Relaxed crystal structures

Rh7Sn3 (C2/m), relaxed in r2SCAN:
{"group": "C2/m", "cell": {"a": 14.269, "b": 4.044, "c": 5.573, "beta": 105.7}, "sites": [["Rh", "2a", 0, 0, 0], ["Rh", "4i", 0.2036, 0, 0.6193], ["Rh", "4i", 0.394, 0, 0.1818], ["Rh", "4i", 0.4042, 0, 0.6817], ["Sn", "2c", 0, 0, 0.5], ["Sn", "4i", 0.1915, 0, 0.1291]]}

Rh4SnSb (Pmc21), relaxed in r2SCAN:
{"group": "Pmc2_1", "cell": {"a": 4.229, "b": 7.99, "c": 5.646}, "sites": [["Rh", "2a", 0, 0.9604, 0.03], ["Rh", "2b", 0.5, 0.5342, 0.9536], ["Rh", "2a", 0, 0.3148, 0.1641], ["Rh", "2b", 0.5, 0.1763, 0.8337], ["Sn", "2a", 0, 0.3562, 0.7017], ["Sb", "2b", 0.5, 0.1505, 0.2953]]}

AuSn (P63/mmc), relaxed in r2SCAN:
{"group": "P6_3/mmc", "cell": {"a": 4.358, "c": 5.603}, "sites": [["Au", "2a", 0, 0, 0], ["Sn", "2c", "1/3", "2/3", 0.25]]}

CsCd3Sn2 (C2/m), relaxed in r2SCAN:
{"group": "C2/m", "cell": {"a": 17.892, "b": 4.92, "c": 9.101, "beta": 111.32}, "sites": [["Cs", "4i", 0.1618, 0, 0.0744], ["Cd", "4i", 0.029, 0, 0.3524], ["Cd", "4i", 0.3172, 0, 0.5642], ["Cd", "4i", 0.4059, 0, 0.3229], ["Sn", "4i", 0.1737, 0, 0.648], ["Sn", "4i", 0.4748, 0, 0.8249]]}
